Relaxed structures: P-3m1 MgBe2N2(0001) on Cmcm Ta3N5(001)

8 cells of MgBe2N2(0001) on 3 of Ta3N5(001), with [5-1-40] along [310]; the film is strained by +0.7% and −1.1% in the plane and +0.2% along its normal. The learned potential PET-MAD placed the film on the substrate, for up to three pairs of terminations. DFT then relaxed up to 6 Å on each side of the interface, with the rest of the substrate held and the rest of the film rigid, and the same atoms of each slab alone.

The interface (64 Be, 32 Mg, 139 N and 45 Ta atoms), relaxed in r2SCAN+rVV10:
280
Lattice="5.811 5.1202 0 -5.811 5.1202 0 0 0 60.48" pbc="T T F"
N -1.94 2.02 7.825
N 1.934 2.02 7.825
N -0.003 7.14 7.825
Ta -0.003 1.461 8.091
Ta -1.94 6.581 8.091
Ta 1.934 6.581 8.091
N -1.939 4.817 8.548
N 1.935 4.817 8.548
N -0.002 9.937 8.548
Ta -1.938 3.241 9.651
Ta 1.936 3.241 9.651
Ta -0.001 8.361 9.651
N -0.001 2.507 9.76
N -1.938 7.627 9.76
N 1.936 7.627 9.76
N -1.935 4.658 11.158
N 1.939 4.658 11.158
N 0.002 9.778 11.158
N -1.938 1.987 11.562
N 1.937 1.987 11.562
N -0.001 7.107 11.562
Ta 0.002 1.381 11.76
Ta -1.935 6.501 11.76
Ta 1.939 6.501 11.76
Ta -1.937 3.752 12.972
Ta 1.937 3.752 12.972
Ta 0 8.872 12.972
N 0 3.158 13.112
N -1.937 8.278 13.112
N 1.937 8.278 13.112
N 0 0.482 13.58
N -1.937 5.602 13.58
N 1.937 5.602 13.58
Ta 0 2.016 14.924
N -1.937 2.694 14.924
N 1.937 2.694 14.924
Ta -1.937 7.136 14.924
Ta 1.937 7.136 14.924
N 0 7.814 14.924
N 0 0.482 16.268
N -1.937 5.602 16.268
N 1.937 5.602 16.268
N 0 3.158 16.735
N -1.937 8.278 16.735
N 1.937 8.278 16.735
Ta -1.937 3.752 16.875
Ta 1.937 3.752 16.875
Ta 0 8.872 16.875
Ta 0 1.369 18.108
Ta -1.937 6.489 18.108
Ta 1.937 6.489 18.108
N -1.937 1.963 18.248
N 1.937 1.963 18.248
N 0 7.083 18.248
N -1.937 4.639 18.716
N 1.937 4.639 18.716
N 0 9.759 18.716
N 0 2.426 20.06
Ta -1.937 3.104 20.06
Ta 1.937 3.104 20.06
N -1.937 7.547 20.06
N 1.937 7.547 20.06
Ta 0 8.224 20.06
N -1.937 4.639 21.404
N 1.937 4.639 21.404
N 0 9.759 21.404
N -1.937 1.963 21.871
N 1.937 1.963 21.871
N 0 7.083 21.871
Ta 0 1.369 22.011
Ta -1.937 6.489 22.011
Ta 1.937 6.489 22.011
Ta -1.937 3.752 23.244
Ta 1.937 3.752 23.244
Ta 0 8.872 23.244
N 0 3.158 23.384
N -1.937 8.278 23.384
N 1.937 8.278 23.384
N 0 0.482 23.852
N -1.937 5.602 23.852
N 1.937 5.602 23.852
Ta 0 2.016 25.196
N -1.937 2.694 25.196
N 1.937 2.694 25.196
Ta -1.937 7.136 25.196
Ta 1.937 7.136 25.196
N 0 7.814 25.196
N 0 0.482 26.54
N -1.937 5.602 26.54
N 1.937 5.602 26.54
N 0 3.158 27.007
N -1.937 8.278 27.007
N 1.937 8.278 27.007
Ta -1.937 3.752 27.147
Ta 1.937 3.752 27.147
Ta 0 8.872 27.147
Ta 0.009 1.365 28.365
Ta -1.937 6.512 28.353
Ta 1.928 6.486 28.365
N -1.937 1.952 28.488
N 1.952 1.98 28.518
N -0.014 7.101 28.518
N 1.903 4.648 29.024
N -1.936 4.665 28.966
N 0.034 9.768 29.025
N -0.019 2.471 30.245
N 1.958 7.589 30.245
Ta -1.937 3.165 30.284
Ta 1.943 3.074 30.403
N -1.936 7.427 30.398
Ta -0.004 8.192 30.405
N -1.947 4.682 31.68
N 2.21 4.458 31.821
N -0.265 9.578 31.822
Ta -0.12 1.186 31.96
N -1.935 2.039 32
Ta 2.061 6.306 31.96
N 1.782 1.803 32.057
N 0.157 6.919 32.057
Ta -1.939 6.388 32.197
Be 2.376 4.314 33.596
Be -0.428 9.432 33.595
Be -1.933 2.098 33.67
Be 1.304 2.058 33.748
Be 0.641 7.177 33.75
Be -3.322 4.427 33.915
Be -0.537 4.428 33.922
N -0.387 1.113 34.034
N 2.334 6.232 34.035
N 0.963 3.647 34.334
N 3.88 3.615 34.316
N 0.986 8.767 34.331
N -1.931 3.62 34.426
N -3.258 6.175 34.377
N -0.604 6.174 34.382
Be -1.93 7.117 34.395
Mg 3.88 5.338 35.561
Mg -4.831 5.362 35.635
Mg 0.97 5.363 35.638
Mg -0.466 2.778 35.682
Mg 2.415 7.898 35.681
Mg 2.361 2.89 35.81
Mg -1.931 5.284 35.817
Mg -0.411 8.01 35.812
N -1.931 1.941 37.085
N 0.966 1.959 37.108
N -3.384 4.522 37.141
N -0.477 4.521 37.142
N 2.423 4.54 37.107
N -1.931 7.098 37.136
N 0.984 7.079 37.109
N -0.473 9.66 37.107
Be -0.485 1.098 37.574
Be -1.931 3.648 37.598
Be 0.948 3.688 37.604
Be 3.88 3.688 37.597
Be -3.391 6.227 37.597
Be -0.471 6.227 37.597
Be 2.435 6.218 37.575
Be 1.002 8.809 37.604
Be -1.93 1.969 38.893
Be 0.976 1.969 38.893
Be -3.382 4.529 38.893
Be -0.477 4.529 38.893
Be 2.429 4.529 38.893
Be -1.93 7.089 38.893
Be 0.976 7.089 38.893
Be -0.477 9.649 38.893
N -0.479 1.112 39.372
N -1.931 3.672 39.372
N 0.974 3.672 39.372
N 3.88 3.672 39.372
N -3.384 6.233 39.372
N -0.479 6.233 39.372
N 2.427 6.233 39.372
N 0.974 8.793 39.372
Mg -0.477 2.822 40.772
Mg 2.428 2.822 40.772
Mg -4.836 5.382 40.772
Mg -1.93 5.382 40.772
Mg 0.975 5.382 40.772
Mg 3.881 5.382 40.772
Mg -0.477 7.942 40.772
Mg 2.428 7.942 40.772
N -1.928 1.97 42.17
N 0.977 1.97 42.17
N -3.381 4.531 42.17
N -0.476 4.531 42.17
N 2.43 4.531 42.17
N -1.928 7.091 42.17
N 0.977 7.091 42.17
N -0.476 9.651 42.17
Be -0.477 1.115 42.65
Be -1.93 3.675 42.65
Be 0.976 3.675 42.65
Be 3.881 3.675 42.65
Be -3.383 6.235 42.65
Be -0.477 6.235 42.65
Be 2.428 6.235 42.65
Be 0.976 8.795 42.65
Be -1.93 1.969 43.956
Be 0.976 1.969 43.956
Be -3.382 4.529 43.956
Be -0.477 4.529 43.956
Be 2.429 4.529 43.956
Be -1.93 7.089 43.956
Be 0.976 7.089 43.956
Be -0.477 9.649 43.956
N -0.479 1.112 44.436
N -1.931 3.672 44.436
N 0.974 3.672 44.436
N 3.88 3.672 44.436
N -3.384 6.233 44.436
N -0.479 6.233 44.436
N 2.427 6.233 44.436
N 0.974 8.793 44.436
Mg -0.477 2.822 45.835
Mg 2.428 2.822 45.835
Mg -4.836 5.382 45.835
Mg -1.93 5.382 45.835
Mg 0.975 5.382 45.835
Mg 3.881 5.382 45.835
Mg -0.477 7.942 45.835
Mg 2.428 7.942 45.835
N -1.928 1.97 47.234
N 0.977 1.97 47.234
N -3.381 4.531 47.234
N -0.476 4.531 47.234
N 2.43 4.531 47.234
N -1.928 7.091 47.234
N 0.977 7.091 47.234
N -0.476 9.651 47.234
Be -0.477 1.115 47.713
Be -1.93 3.675 47.713
Be 0.976 3.675 47.713
Be 3.881 3.675 47.713
Be -3.383 6.235 47.713
Be -0.477 6.235 47.713
Be 2.428 6.235 47.713
Be 0.976 8.795 47.713
Be -1.926 1.972 49.007
Be 0.979 1.972 49.007
Be -3.379 4.532 49.007
Be -0.474 4.532 49.007
Be 2.432 4.532 49.007
Be -1.926 7.092 49.007
Be 0.979 7.092 49.007
Be -0.473 9.652 49.007
N -0.474 1.118 49.479
N -1.926 3.678 49.479
N 0.979 3.678 49.479
N 3.885 3.678 49.479
N -3.379 6.238 49.479
N -0.473 6.238 49.479
N 2.432 6.238 49.479
N 0.979 8.798 49.479
Mg -0.471 2.834 50.881
Mg 2.435 2.834 50.881
Mg -4.829 5.394 50.881
Mg -1.923 5.394 50.881
Mg 0.982 5.394 50.881
Mg 3.888 5.394 50.881
Mg -0.471 7.955 50.881
Mg 2.435 7.955 50.881
N -1.923 1.994 52.329
N 0.982 1.994 52.329
N -3.376 4.554 52.329
N -0.47 4.554 52.329
N 2.435 4.554 52.329
N -1.923 7.114 52.329
N 0.982 7.114 52.329
N -0.47 9.674 52.329
Be -0.471 1.141 52.676
Be -1.924 3.702 52.676
Be 0.981 3.702 52.676
Be 3.887 3.702 52.676
Be -3.377 6.262 52.676
Be -0.471 6.262 52.676
Be 2.434 6.262 52.676
Be 0.981 8.822 52.676

The strained slab of P-3m1 MgBe2N2(0001) alone (64 Be, 32 Mg and 64 N atoms), relaxed in r2SCAN+rVV10:
160
Lattice="5.811 5.1202 0 -5.811 5.1202 0 0 0 32" pbc="T T F"
Be -1.927 1.953 6.612
Be 0.979 1.952 6.612
Be -3.379 4.513 6.612
Be -0.473 4.513 6.612
Be 2.432 4.513 6.612
Be -1.926 7.073 6.612
Be 0.979 7.073 6.612
Be -0.474 9.633 6.612
N -0.474 1.101 6.958
N -1.926 3.661 6.958
N 0.979 3.66 6.958
N 3.885 3.661 6.958
N -3.379 6.221 6.958
N -0.474 6.221 6.958
N 2.432 6.221 6.958
N 0.979 8.781 6.958
Mg -0.474 2.82 8.41
Mg 2.432 2.82 8.41
Mg -4.832 5.38 8.409
Mg -1.927 5.38 8.41
Mg 0.979 5.38 8.409
Mg 3.884 5.38 8.41
Mg -0.474 7.94 8.409
Mg 2.432 7.94 8.409
N -1.927 1.977 9.815
N 0.979 1.976 9.815
N -3.38 4.537 9.815
N -0.474 4.537 9.815
N 2.431 4.537 9.815
N -1.927 7.097 9.815
N 0.979 7.097 9.815
N -0.474 9.657 9.815
Be -0.474 1.122 10.292
Be -1.927 3.682 10.292
Be 0.979 3.682 10.292
Be 3.884 3.682 10.292
Be -3.38 6.242 10.292
Be -0.474 6.242 10.292
Be 2.431 6.242 10.292
Be 0.979 8.802 10.292
Be -1.926 1.98 11.589
Be 0.979 1.98 11.589
Be -3.379 4.54 11.589
Be -0.474 4.54 11.589
Be 2.432 4.54 11.589
Be -1.927 7.1 11.589
Be 0.979 7.1 11.589
Be -0.474 9.66 11.589
N -0.475 1.124 12.069
N -1.928 3.684 12.069
N 0.977 3.684 12.069
N 3.883 3.684 12.069
N -3.381 6.244 12.069
N -0.475 6.244 12.069
N 2.43 6.244 12.069
N 0.977 8.804 12.069
Mg -0.474 2.833 13.468
Mg 2.431 2.833 13.468
Mg -4.832 5.394 13.468
Mg -1.927 5.394 13.468
Mg 0.979 5.394 13.468
Mg 3.884 5.393 13.468
Mg -0.474 7.954 13.468
Mg 2.431 7.954 13.468
N -1.925 1.982 14.867
N 0.98 1.982 14.867
N -3.378 4.542 14.867
N -0.472 4.542 14.867
N 2.433 4.542 14.867
N -1.925 7.102 14.867
N 0.98 7.102 14.867
N -0.472 9.662 14.867
Be -0.474 1.126 15.346
Be -1.927 3.686 15.346
Be 0.979 3.686 15.346
Be 3.884 3.686 15.346
Be -3.379 6.246 15.346
Be -0.474 6.246 15.346
Be 2.432 6.246 15.346
Be 0.979 8.806 15.346
Be -1.926 1.98 16.653
Be 0.979 1.98 16.653
Be -3.379 4.54 16.653
Be -0.474 4.54 16.653
Be 2.432 4.54 16.653
Be -1.927 7.1 16.653
Be 0.979 7.1 16.653
Be -0.474 9.66 16.653
N -0.475 1.124 17.133
N -1.928 3.684 17.133
N 0.977 3.684 17.133
N 3.883 3.684 17.133
N -3.381 6.244 17.133
N -0.475 6.244 17.133
N 2.43 6.244 17.133
N 0.977 8.804 17.133
Mg -0.474 2.833 18.532
Mg 2.431 2.833 18.532
Mg -4.832 5.394 18.532
Mg -1.927 5.394 18.532
Mg 0.979 5.394 18.532
Mg 3.884 5.393 18.532
Mg -0.474 7.954 18.532
Mg 2.431 7.954 18.532
N -1.925 1.982 19.93
N 0.98 1.982 19.93
N -3.378 4.542 19.93
N -0.472 4.542 19.93
N 2.433 4.542 19.93
N -1.925 7.102 19.93
N 0.98 7.102 19.93
N -0.472 9.662 19.93
Be -0.474 1.126 20.41
Be -1.927 3.686 20.41
Be 0.979 3.686 20.41
Be 3.884 3.686 20.41
Be -3.379 6.246 20.41
Be -0.474 6.246 20.41
Be 2.432 6.246 20.41
Be 0.979 8.806 20.41
Be -1.923 1.983 21.703
Be 0.983 1.983 21.703
Be -3.376 4.543 21.703
Be -0.47 4.543 21.703
Be 2.435 4.543 21.703
Be -1.923 7.104 21.703
Be 0.983 7.104 21.703
Be -0.47 9.664 21.703
N -0.47 1.129 22.176
N -1.923 3.689 22.176
N 0.983 3.689 22.176
N 3.888 3.689 22.176
N -3.376 6.249 22.176
N -0.47 6.249 22.176
N 2.435 6.249 22.176
N 0.983 8.809 22.176
Mg -0.467 2.846 23.578
Mg 2.438 2.846 23.578
Mg -4.826 5.406 23.578
Mg -1.92 5.406 23.578
Mg 0.986 5.406 23.578
Mg 3.891 5.406 23.578
Mg -0.467 7.966 23.578
Mg 2.438 7.966 23.578
N -1.92 2.005 25.025
N 0.986 2.005 25.025
N -3.373 4.565 25.025
N -0.467 4.565 25.025
N 2.438 4.565 25.025
N -1.92 7.125 25.025
N 0.986 7.125 25.025
N -0.467 9.686 25.025
Be -0.468 1.153 25.373
Be -1.921 3.713 25.373
Be 0.985 3.713 25.373
Be 3.89 3.713 25.373
Be -3.373 6.273 25.373
Be -0.468 6.273 25.373
Be 2.438 6.273 25.373
Be 0.985 8.833 25.373
